Relaxed surfaces of CuInMgTe3 (C2221)

Miller indices refer to the conventional cell with roughly a = 18.9 Å, b = 6.3 Å, c = 6.3 Å. A slab's termination, or an adsorbate's site, needn't be the most stable one. Unless it was free, the lattice is the bulk crystal's, which may come from another functional.

A (011) slab (10 Cu, 10 In, 10 Mg and 30 Te atoms), relaxed in r2SCAN+rVV10:
60
Lattice="8.8757 0 0 0 18.904 0 0 0 23.5068" pbc="T T F"
Te 6.65 16.007 6.971
Te 2.347 3.016 7.104
Te 6.514 3.041 7.136
Te 1.973 9.528 7.091
Te 6.728 9.44 7.197
Te 2.226 15.874 7.212
In 8.872 1.855 7.915
Cu 8.855 8.292 7.948
In 4.26 8.366 7.938
Mg 4.568 14.6 7.86
Mg 8.747 14.641 7.877
Cu 4.421 1.886 7.973
Cu 6.655 17.041 9.322
Mg 2.235 4.57 9.407
Mg 6.616 4.575 9.44
Te 8.861 6.231 9.406
Cu 2.256 10.702 9.351
Te 4.65 18.766 9.45
Te 0.229 12.427 9.49
Te 4.311 12.376 9.481
In 6.738 10.932 9.567
In 2.257 17.308 9.614
Te 4.414 6.262 9.726
Te 8.679 18.695 9.75
Te 6.646 15.677 11.549
Te 2.336 9.376 11.583
Te 2.088 3.001 11.731
Cu 0.007 1.418 11.753
In 4.445 1.455 11.753
Te 6.801 3.001 11.776
In 0.007 7.766 11.753
Cu 4.445 7.888 11.753
Mg 0.007 14.023 11.753
Mg 4.445 13.971 11.753
Te 6.553 9.376 11.924
Te 2.243 15.677 11.958
Te 4.475 6.262 13.781
Te 0.211 18.695 13.757
In 2.152 10.932 13.94
In 6.632 17.308 13.893
Te 4.578 12.376 14.026
Te 8.66 12.427 14.017
Mg 2.274 4.575 14.067
Mg 6.654 4.57 14.1
Te 0.028 6.231 14.101
Te 4.239 18.766 14.057
Cu 6.633 10.702 14.156
Cu 2.234 17.041 14.185
Cu 4.468 1.886 15.534
In 0.018 1.855 15.592
Cu 0.035 8.292 15.559
In 4.63 8.366 15.569
Mg 0.142 14.641 15.63
Mg 4.321 14.6 15.647
Te 2.162 9.44 16.31
Te 6.663 15.874 16.295
Te 2.375 3.041 16.371
Te 6.542 3.016 16.402
Te 6.916 9.528 16.416
Te 2.239 16.007 16.536

A (310) slab (6 Cu, 6 In, 6 Mg and 18 Te atoms), relaxed in r2SCAN+rVV10:
36
Lattice="6.2785 0 0 0 13.3378 0 0 0 25.7389" pbc="T T F"
Te 1.533 3.229 7.003
Te 1.751 7.781 7.136
Te 1.574 12.31 7.176
Mg 0.349 5.508 7.811
Cu 0.474 1.128 7.893
In 0.381 9.959 8.032
Mg 2.959 3.34 9.311
Te 4.758 1.207 9.442
Cu 2.906 7.793 9.448
Te 4.489 5.709 9.535
In 3.111 12.302 9.532
Te 4.511 9.838 9.767
Te 1.445 7.916 11.583
Cu 6.17 9.967 11.74
Mg 6.223 1.168 11.795
Te 1.631 3.374 11.812
In 6.148 5.572 11.817
Te 1.377 12.108 11.759
In 3.009 7.825 13.922
Te 4.771 10.023 13.927
Mg 3.084 12.228 13.944
Te 4.516 1.288 13.98
Cu 3.031 3.43 13.999
Te 4.584 5.48 14.156
Te 1.372 3.558 15.972
In 6.25 1.095 16.207
Te 1.35 7.688 16.203
Cu 6.045 5.603 16.291
Te 1.619 12.19 16.297
Mg 6.098 10.056 16.427
In 3.521 3.438 17.707
Cu 3.613 12.268 17.846
Mg 3.488 7.888 17.928
Te 4.714 1.087 18.563
Te 4.89 5.615 18.603
Te 4.672 10.168 18.736

A (301) slab (10 Cu, 10 In, 10 Mg and 30 Te atoms), relaxed in r2SCAN+rVV10:
60
Lattice="6.2737 0 0 0 26.6858 0 0 0 23.506" pbc="T T F"
Te 4.596 12.285 6.928
Te 4.861 7.736 7.149
Te 4.612 16.676 7.056
Te 4.809 20.952 7.094
Te 4.75 25.573 7.132
Te 4.837 3.339 7.237
Mg 3.407 10.037 7.705
Cu 3.62 14.472 7.763
Cu 3.608 18.837 7.851
Mg 3.513 23.17 7.9
In 3.463 1.101 8.091
In 3.466 5.612 8.061
Mg 6.043 12.278 9.215
Te 1.541 14.394 9.243
In 6.158 16.697 9.298
Te 1.238 9.83 9.4
Cu 6.05 3.388 9.537
Cu 5.979 7.712 9.495
Te 1.742 18.828 9.546
In 6.174 20.929 9.517
Te 1.199 5.561 9.636
Mg 6.205 25.506 9.555
Te 1.52 23.286 9.714
Te 1.307 1.27 9.757
Mg 3.046 14.457 11.502
In 2.931 9.989 11.609
Te 4.578 16.745 11.73
Cu 3.096 18.888 11.728
Te 4.693 3.327 11.752
Te 4.692 7.755 11.753
Te 4.693 12.183 11.754
Te 4.44 21.098 11.753
Cu 3.096 23.308 11.778
Te 4.578 25.451 11.776
In 2.931 5.521 11.897
Mg 3.046 1.053 12.004
Te 1.307 14.24 13.749
Te 1.52 18.91 13.792
Te 1.199 9.949 13.87
Cu 5.979 7.798 14.011
Cu 6.05 12.122 13.969
Mg 6.205 16.69 13.951
In 6.174 21.267 13.989
Te 1.742 23.368 13.96
Te 1.238 5.68 14.106
In 6.158 25.499 14.208
Te 1.541 1.116 14.263
Mg 6.043 3.232 14.291
In 3.466 9.899 15.445
In 3.463 14.409 15.415
Mg 3.513 19.026 15.606
Cu 3.62 1.038 15.743
Cu 3.608 23.359 15.655
Mg 3.407 5.474 15.801
Te 4.837 12.171 16.269
Te 4.861 7.775 16.357
Te 4.75 16.623 16.374
Te 4.809 21.244 16.412
Te 4.612 25.52 16.45
Te 4.596 3.225 16.578

A (100) slab (8 Cu, 8 In, 8 Mg and 24 Te atoms), relaxed in r2SCAN+rVV10:
48
Lattice="6.2785 0 0 0 12.5473 0 0 0 33.244" pbc="T T F"
Te 5.295 8.368 7.247
Te 0.983 10.453 7.247
In 3.139 3.137 8.007
In 3.139 9.411 8.859
Cu 5.866 6.883 9.151
Cu 0.413 11.938 9.151
Te 1.509 1.486 10.038
Te 4.77 4.788 10.038
Te 1.602 7.679 10.44
Te 4.676 11.142 10.44
Mg 0 3.137 11.712
Mg 2.978 0.169 11.967
Mg 3.3 6.104 11.967
Mg 0 9.411 11.955
Te 4.639 1.739 13.524
Te 1.639 4.535 13.524
Te 4.612 7.921 13.594
Te 1.666 10.9 13.594
In 6.256 0.028 15.081
Cu 3.139 3.137 15.106
In 0.023 6.246 15.081
Cu 3.139 9.411 15.13
Te 1.57 1.771 16.622
Te 4.709 4.502 16.622
Te 1.57 8.021 16.622
Te 4.709 10.8 16.622
Cu 0 3.137 18.138
Cu 0 9.411 18.114
In 3.162 0.028 18.163
In 3.117 6.246 18.163
Te 4.779 1.739 19.72
Te 1.5 4.535 19.72
Te 4.805 7.921 19.65
Te 1.473 10.9 19.65
Mg 0.161 0.169 21.277
Mg 6.117 6.104 21.277
Mg 3.139 9.411 21.289
Mg 3.139 3.137 21.532
Te 1.537 7.679 22.804
Te 4.741 11.142 22.804
Te 1.63 1.486 23.206
Te 4.648 4.788 23.206
Cu 3.552 6.883 24.093
Cu 2.727 11.938 24.093
In 0 9.411 24.385
In 0 3.137 25.237
Te 4.122 8.368 25.997
Te 2.156 10.453 25.997

A (310) slab (10 Cu, 10 In, 10 Mg and 30 Te atoms), relaxed in r2SCAN+rVV10 with the first 24 atoms held:
60
Lattice="6.2785 0 0 0 13.3378 0 0 0 34.6065" pbc="T T F"
Te 1.57 3.52 13.827
Cu 0 5.555 13.923
In 0 1.183 13.996
Te 1.463 7.694 13.979
Mg 0 10.053 13.974
Te 1.676 12.26 14.099
Te 4.816 5.621 16.062
In 3.139 3.361 16.165
Mg 3.139 7.829 16.186
Te 4.602 10.187 16.181
Cu 3.139 12.326 16.238
Te 4.709 1.024 16.334
Te 1.57 12.431 18.273
Cu 0 1.129 18.369
Te 1.463 3.268 18.425
Mg 0 5.626 18.42
In 0 10.094 18.442
Te 1.676 7.834 18.545
Te 4.816 1.195 20.508
Mg 3.139 3.402 20.632
Te 4.602 5.761 20.627
In 3.139 12.272 20.61
Cu 3.139 7.9 20.684
Te 4.709 9.935 20.78
Te 4.832 1.087 7.077
Te 4.83 5.692 7.096
Te 4.911 9.775 7.108
Mg 3.57 3.416 7.855
Cu 3.633 7.777 7.925
In 3.658 12.028 7.876
Cu 6.152 9.961 9.344
Mg 0.034 1.137 9.444
Te 1.587 7.981 9.381
In 6.236 5.693 9.488
Te 1.45 12.071 9.559
Te 1.608 3.388 9.724
Te 4.829 10.04 11.598
Te 4.636 1.258 11.698
In 3.135 7.786 11.72
Cu 3.166 3.4 11.805
Mg 3.145 12.245 11.773
Te 4.717 5.458 11.874
Te 1.578 7.997 22.732
Mg 0.006 1.21 22.834
Cu 0.026 10.055 22.801
In 6.274 5.669 22.887
Te 1.496 12.198 22.909
Te 1.69 3.415 23.008
Te 4.747 10.067 24.882
Te 4.589 1.384 25.048
In 3.097 7.762 25.118
Te 4.727 5.474 25.226
Mg 3.174 12.318 25.162
Cu 3.012 3.494 25.262
In 0.519 1.427 26.731
Cu 0.494 5.679 26.681
Mg 0.431 10.039 26.751
Te 1.772 3.68 27.499
Te 1.691 7.764 27.51
Te 1.693 12.368 27.53

A (011) slab (16 Cu, 16 In, 16 Mg and 48 Te atoms), relaxed in r2SCAN+rVV10 with the first 28 atoms held:
96
Lattice="8.8757 0 0 0 18.904 0 0 0 30.1636" pbc="T T F"
Te 6.522 9.452 11.895
Te 2.231 15.838 11.899
Te 0.15 0 13.831
Te 4.441 6.386 13.827
Mg 2.227 4.718 13.972
Mg 6.665 4.734 13.972
In 2.227 10.989 13.972
Cu 6.665 10.962 13.972
Te 4.592 12.518 13.978
Te 8.739 12.518 13.967
Cu 2.227 17.394 13.972
In 6.665 17.367 13.972
Te 4.305 0 14.114
Te 0.014 6.386 14.118
Te 6.809 9.452 16.049
Te 2.224 15.838 16.046
In 0.01 1.537 16.191
Cu 4.448 1.51 16.191
Te 2.375 3.066 16.197
Te 6.521 3.066 16.186
Cu 0.01 7.942 16.191
In 4.448 7.915 16.191
Mg 0.01 14.17 16.191
Mg 4.448 14.186 16.191
Te 2.087 9.452 16.333
Te 6.672 15.838 16.337
Te 4.591 0 18.268
Te 0.006 6.386 18.265
Te 6.646 16.113 7.016
Te 2.341 3.106 7.089
Te 6.512 3.129 7.092
Te 1.969 9.642 7.129
Te 6.717 9.533 7.207
Te 2.215 15.99 7.152
Mg 4.54 14.701 7.842
In 8.863 1.955 7.912
Mg 8.759 14.73 7.865
Cu 4.423 1.99 7.961
Cu 8.848 8.391 7.962
In 4.25 8.467 7.975
Mg 2.232 4.652 9.396
Mg 6.605 4.679 9.384
Te 8.862 6.322 9.413
Cu 2.265 10.833 9.378
Cu 6.65 17.172 9.354
Te 0.223 12.541 9.513
Te 4.309 12.507 9.507
In 2.251 17.427 9.549
Te 4.646 18.884 9.461
In 6.729 11.044 9.568
Te 4.405 6.343 9.746
Te 8.676 18.809 9.766
Te 2.338 9.474 11.589
Te 6.654 15.817 11.589
Te 2.073 3.074 11.719
Te 6.789 3.115 11.719
In 8.875 7.889 11.746
Cu 8.851 1.532 11.762
In 4.447 1.556 11.776
Cu 4.418 7.967 11.772
Mg 0.015 14.174 11.763
Mg 4.431 14.152 11.758
Mg 2.222 4.722 18.401
Mg 6.683 4.7 18.405
Cu 2.262 10.984 18.401
In 6.666 11.008 18.387
Te 0.165 12.526 18.445
Te 4.324 12.567 18.444
In 2.239 17.341 18.418
Cu 6.695 17.419 18.391
Te 8.776 0.022 18.575
Te 4.459 6.365 18.574
Te 2.437 9.357 20.398
Te 6.708 15.795 20.418
In 4.384 1.592 20.596
In 8.862 7.975 20.614
Te 2.014 3.089 20.65
Te 6.804 3.055 20.656
Te 6.468 9.432 20.702
Cu 8.849 1.381 20.786
Cu 4.463 7.72 20.809
Mg 0.005 14.104 20.768
Mg 4.508 14.131 20.78
Te 2.251 15.774 20.751
Cu 6.69 11.442 22.203
Cu 2.265 17.843 22.202
In 6.863 17.919 22.189
Mg 6.573 5.249 22.321
Mg 2.354 5.278 22.299
In 2.25 11.407 22.252
Te 4.396 0.081 22.956
Te 0.268 0.19 23.035
Te 0.023 6.538 23.012
Te 4.467 6.661 23.148
Te 4.601 12.581 23.072
Te 8.772 12.558 23.074
